Relaxed crystal structures

BaCr2SnS5 (I4/mmm), relaxed in r2SCAN:
{"group": "I4/mmm", "cell": {"a": 8.741, "c": 12.675}, "sites": [["Ba", "4d", 0, 0.5, 0.25], ["Cr", "8i", 0.2461, 0, 0], ["Sn", "4e", 0, 0, 0.2314], ["S", "4c", 0, 0.5, 0], ["S", "16m", 0.1901, 0.1901, 0.1283]]}

BaCr2SnS5 (P-1), relaxed in r2SCAN:
{"group": "P-1", "cell": {"a": 16.735, "b": 7.214, "c": 7.541, "alpha": 103.94, "beta": 94.73, "gamma": 89.99}, "sites": [["Ba", "2i", 0.7472, 0.2148, 0.3642], ["Ba", "2i", 0.8846, 0.737, 0.4463], ["Cr", "2i", 0.0908, 0.8879, 0.0498], ["Cr", "2i", 0.0893, 0.3874, 0.0509], ["Cr", "2i", 0.2748, 0.1631, 0.1433], ["Cr", "2i", 0.2753, 0.6567, 0.1363], ["Sn", "2i", 0.4659, 0.9431, 0.2374], ["Sn", "2i", 0.4593, 0.4182, 0.2059], ["S", "2i", 0.6551, 0.124, 0.0005], ["S", "2i", 0.6643, 0.6323, 0.0221], ["S", "2i", 0.8381, 0.8987, 0.0927], ["S", "2i", 0.8377, 0.3979, 0.0939], ["S", "2i", 0.0172, 0.1721, 0.1864], ["S", "2i", 0.0208, 0.6725, 0.1882], ["S", "2i", 0.2036, 0.9453, 0.2871], ["S", "2i", 0.203, 0.4488, 0.2863], ["S", "2i", 0.3844, 0.2277, 0.3902], ["S", "2i", 0.3901, 0.716, 0.3806]]}

BaCr2SnS5 (P-1), relaxed in r2SCAN:
{"group": "P-1", "cell": {"a": 16.755, "b": 7.191, "c": 7.622, "alpha": 76.24, "beta": 95.67, "gamma": 89.96}, "sites": [["Ba", "2i", 0.699, 0.7903, 0.3403], ["Ba", "2i", 0.9291, 0.2619, 0.4549], ["Cr", "2i", 0.0905, 0.8632, 0.049], ["Cr", "2i", 0.0894, 0.3616, 0.0524], ["Cr", "2i", 0.2701, 0.0882, 0.1503], ["Cr", "2i", 0.2706, 0.5859, 0.1499], ["Sn", "2i", 0.4599, 0.8184, 0.2282], ["Sn", "2i", 0.461, 0.3178, 0.2207], ["S", "2i", 0.6619, 0.1267, 0.0023], ["S", "2i", 0.664, 0.6219, 0.0051], ["S", "2i", 0.8401, 0.8532, 0.0847], ["S", "2i", 0.8382, 0.3553, 0.0789], ["S", "2i", 0.019, 0.0748, 0.1956], ["S", "2i", 0.019, 0.5775, 0.1946], ["S", "2i", 0.2032, 0.8024, 0.2874], ["S", "2i", 0.1996, 0.3023, 0.2886], ["S", "2i", 0.3879, 0.0255, 0.3931], ["S", "2i", 0.3884, 0.5261, 0.3911]]}

BaCr2SnS5 (C2/m), relaxed in r2SCAN:
{"group": "C2/m", "cell": {"a": 6.203, "b": 18.147, "c": 9.518, "beta": 125.67}, "sites": [["Ba", "4h", 0, 0.1289, 0.5], ["Cr", "4g", 0, 0.2075, 0], ["Cr", "4g", 0, 0.3961, 0], ["Sn", "4i", 0.2491, 0, 0.2922], ["S", "4i", 0.5562, 0, 0.1966], ["S", "8j", 0.9718, 0.1151, 0.1652], ["S", "8j", 0.484, 0.1988, 0.1734]]}

BaCr2SnS5 (P-1), relaxed in r2SCAN:
{"group": "P-1", "cell": {"a": 7.971, "b": 6.198, "c": 9.253, "alpha": 79.24, "beta": 102.9, "gamma": 105.8}, "sites": [["Ba", "2i", 0.2276, 0.7742, 0.4066], ["Sn", "2i", 0.5234, 0.528, 0.2434], ["Cr", "2i", 0.2832, 0.8772, 0.8689], ["Cr", "2i", 0.0968, 0.2897, 0.9601], ["S", "2i", 0.4003, 0.2103, -0.0015], ["S", "2i", 0.1896, 0.6299, 0.0821], ["S", "2i", -0.0008, 0.0404, 0.1707], ["S", "2i", 0.8416, 0.4542, 0.2647], ["S", "2i", 0.6241, 0.9027, 0.356]]}

BaCr2SnS5 (P-1), relaxed in r2SCAN:
{"group": "P-1", "cell": {"a": 17.117, "b": 7.189, "c": 7.622, "alpha": 76.26, "beta": 92.74, "gamma": 77.89}, "sites": [["Ba", "2i", 0.6983, 0.941, 0.3396], ["Ba", "2i", 0.9291, 0.2974, 0.4545], ["Cr", "2i", 0.0906, 0.8181, 0.049], ["Cr", "2i", 0.0896, 0.3169, 0.0528], ["Cr", "2i", 0.2704, -0.0473, 0.1509], ["Cr", "2i", 0.2709, 0.4516, 0.1507], ["Sn", "2i", 0.4626, 0.5889, 0.2239], ["Sn", "2i", 0.4594, 0.0871, 0.228], ["S", "2i", 0.6625, 0.2948, 1.0026], ["S", "2i", 0.6624, 0.7903, 1.0027], ["S", "2i", 0.8398, 0.9325, 0.0843], ["S", "2i", 0.838, 0.4366, 0.0785], ["S", "2i", 0.019, 0.0652, 0.1958], ["S", "2i", 0.019, 0.5682, 0.1945], ["S", "2i", 0.2033, 0.7013, 0.2877], ["S", "2i", 0.2, 0.2026, 0.2894], ["S", "2i", 0.3882, 0.8292, 0.3944], ["S", "2i", 0.3887, 0.3348, 0.3925]]}

BaCr2SnS5 (P-1), relaxed in r2SCAN:
{"group": "P-1", "cell": {"a": 16.834, "b": 10.802, "c": 7.609, "alpha": 76.01, "beta": 95.78, "gamma": 90.13}, "sites": [["Ba", "2i", 0.6906, 0.8582, 0.3413], ["Ba", "2i", 0.9469, 0.8218, 0.4646], ["Ba", "2i", 0.7685, 0.3578, 0.3721], ["Cr", "2i", 0.0909, 0.907, 0.0465], ["Cr", "2i", 0.0887, 0.2441, 0.0457], ["Cr", "2i", 0.091, 0.5742, 0.0481], ["Cr", "2i", 0.2708, 0.0577, 0.1478], ["Cr", "2i", 0.2701, 0.3939, 0.1432], ["Cr", "2i", 0.2695, 0.7246, 0.139], ["Sn", "2i", 0.4579, 0.8745, 0.2313], ["Sn", "2i", 0.4608, 0.2125, 0.2181], ["Sn", "2i", 0.4613, 0.5496, 0.2222], ["S", "2i", 0.6613, 0.0831, 0.0057], ["S", "2i", 0.6618, 0.4161, 0.009], ["S", "2i", 0.6637, 0.7469, 0.0072], ["S", "2i", 0.8379, 0.9002, 0.0923], ["S", "2i", 0.8399, 0.2328, 0.0935], ["S", "2i", 0.84, 0.571, 0.0883], ["S", "2i", 0.0207, 0.0505, 0.1921], ["S", "2i", 0.0195, 0.3865, 0.1849], ["S", "2i", 0.0227, 0.7168, 0.1848], ["S", "2i", 0.2019, 0.8686, 0.2824], ["S", "2i", 0.2014, 0.2011, 0.2892], ["S", "2i", 0.203, 0.5335, 0.2835], ["S", "2i", 0.3869, 0.0163, 0.3899], ["S", "2i", 0.3903, 0.353, 0.3864], ["S", "2i", 0.3852, 0.6815, 0.3926]]}

BaCr2SnS5 (P21/c), relaxed in r2SCAN:
{"group": "P2_1/c", "cell": {"a": 7.192, "b": 33.754, "c": 7.643, "beta": 103.42}, "sites": [["Ba", "4e", 0.2279, 0.8521, 0.3987], ["Ba", "4e", 0.7417, 0.9651, 0.4696], ["Cr", "4e", 0.132, 0.0446, 0.0284], ["Cr", "4e", 0.6332, 0.0442, 0.0337], ["Cr", "4e", 0.8972, 0.1332, 0.0942], ["Cr", "4e", 0.3982, 0.1336, 0.0916], ["Sn", "4e", 0.16, 0.227, 0.1427], ["Sn", "4e", 0.6696, 0.226, 0.1479], ["S", "4e", 0.8931, 0.8318, 0.0719], ["S", "4e", 0.3945, 0.8317, 0.0702], ["S", "4e", 0.1554, 0.9209, 0.1179], ["S", "4e", 0.6523, 0.9197, 0.1153], ["S", "4e", 0.9242, 0.0093, 0.1916], ["S", "4e", 0.4202, 0.0091, 0.1894], ["S", "4e", 0.1851, 0.0995, 0.2405], ["S", "4e", 0.6843, 0.0982, 0.2456], ["S", "4e", 0.9609, 0.1876, 0.3201], ["S", "4e", 0.4524, 0.189, 0.3138]]}

BaCr2SnS5 (P-1), relaxed in r2SCAN:
{"group": "P-1", "cell": {"a": 33.501, "b": 7.192, "c": 7.621, "alpha": 76.22, "beta": 95.62, "gamma": 89.96}, "sites": [["Ba", "2i", 0.7588, 0.8167, 0.2358], ["Ba", "2i", 0.8738, 0.2885, 0.35], ["Ba", "2i", 0.9441, 0.7644, 0.4419], ["Ba", "2i", 0.4408, 0.7641, 0.4438], ["Cr", "2i", 0.0451, 0.1113, 0.0549], ["Cr", "2i", 0.0457, 0.6115, 0.0521], ["Cr", "2i", 0.1359, 0.8367, 0.1536], ["Cr", "2i", 0.1353, 0.335, 0.1573], ["Cr", "2i", 0.2257, 0.0617, 0.2548], ["Cr", "2i", 0.226, 0.5594, 0.2545], ["Cr", "2i", 0.5447, 0.1137, 0.0465], ["Cr", "2i", 0.5449, 0.6128, 0.0453], ["Sn", "2i", 0.3206, 0.792, 0.3323], ["Sn", "2i", 0.3212, 0.2913, 0.3249], ["Sn", "2i", 0.6393, 0.8446, 0.1239], ["Sn", "2i", 0.6399, 0.3442, 0.1159], ["S", "2i", 0.7403, 0.1531, 0.8979], ["S", "2i", 0.7413, 0.6484, 0.9006], ["S", "2i", 0.8294, 0.8795, 0.98], ["S", "2i", 0.8285, 0.382, 0.9742], ["S", "2i", 0.9188, 0.1012, 0.0907], ["S", "2i", 0.9189, 0.604, 0.0893], ["S", "2i", 0.0104, 0.8277, 0.1845], ["S", "2i", 0.0086, 0.3289, 0.1843], ["S", "2i", 0.1, 0.0479, 0.3], ["S", "2i", 0.1001, 0.5514, 0.2993], ["S", "2i", 0.1922, 0.7758, 0.3921], ["S", "2i", 0.1904, 0.2757, 0.3933], ["S", "2i", 0.2846, -0.001, 0.4975], ["S", "2i", 0.2849, 0.4996, 0.4954], ["S", "2i", 0.4215, 0.1003, 0.107], ["S", "2i", 0.4225, 0.5954, 0.1101], ["S", "2i", 0.5111, 0.8277, 0.1874], ["S", "2i", 0.5102, 0.3286, 0.1834], ["S", "2i", 0.6033, 0.0521, 0.2887], ["S", "2i", 0.6035, 0.5523, 0.2862]]}

BaCr2SnS5 (P-1), relaxed in r2SCAN:
{"group": "P-1", "cell": {"a": 17.672, "b": 7.189, "c": 14.7, "alpha": 90.02, "beta": 101.57, "gamma": 95.86}, "sites": [["Ba", "2i", 0.7364, 0.8092, 0.1854], ["Ba", "2i", 0.9596, 0.3655, 0.24], ["Ba", "2i", 0.0986, 0.8993, 0.2738], ["Ba", "2i", 0.3212, 0.4577, 0.3285], ["Cr", "2i", 0.0882, 0.8974, 0.0206], ["Cr", "2i", 0.0877, 0.3973, 0.0228], ["Cr", "2i", 0.2644, 0.1928, 0.0667], ["Cr", "2i", 0.2645, 0.6909, 0.0654], ["Cr", "2i", 0.0884, 0.8973, 0.5221], ["Cr", "2i", 0.0878, 0.3971, 0.5198], ["Cr", "2i", 0.2648, 0.192, 0.5618], ["Cr", "2i", 0.2651, 0.6912, 0.5632], ["Sn", "2i", 0.4487, 0.9889, 0.1065], ["Sn", "2i", 0.4477, 0.4876, 0.1069], ["Sn", "2i", 0.4504, 0.9898, 0.6163], ["Sn", "2i", 0.4476, 0.4851, 0.6119], ["S", "2i", 0.6775, 0.0445, 0.0128], ["S", "2i", 0.6783, 0.543, 0.013], ["S", "2i", 0.8539, 0.8373, 0.0503], ["S", "2i", 0.8517, 0.3383, 0.0489], ["S", "2i", 0.0295, 0.1324, 0.0997], ["S", "2i", 0.0293, 0.6328, 0.099], ["S", "2i", 0.208, 0.9271, 0.1375], ["S", "2i", 0.2053, 0.4276, 0.1395], ["S", "2i", 0.3848, 0.2196, 0.1905], ["S", "2i", 0.3841, 0.7251, 0.1891], ["S", "2i", 0.6789, 0.0451, 0.3303], ["S", "2i", 0.6784, 0.5431, 0.3303], ["S", "2i", 0.8536, 0.8372, 0.379], ["S", "2i", 0.8516, 0.3383, 0.3796], ["S", "2i", 0.0296, 0.1323, 0.4147], ["S", "2i", 0.0294, 0.6326, 0.4153], ["S", "2i", 0.2088, 0.9267, 0.4634], ["S", "2i", 0.2059, 0.4274, 0.4606], ["S", "2i", 0.3873, 0.2184, 0.4972], ["S", "2i", 0.3878, 0.7254, 0.4996]]}
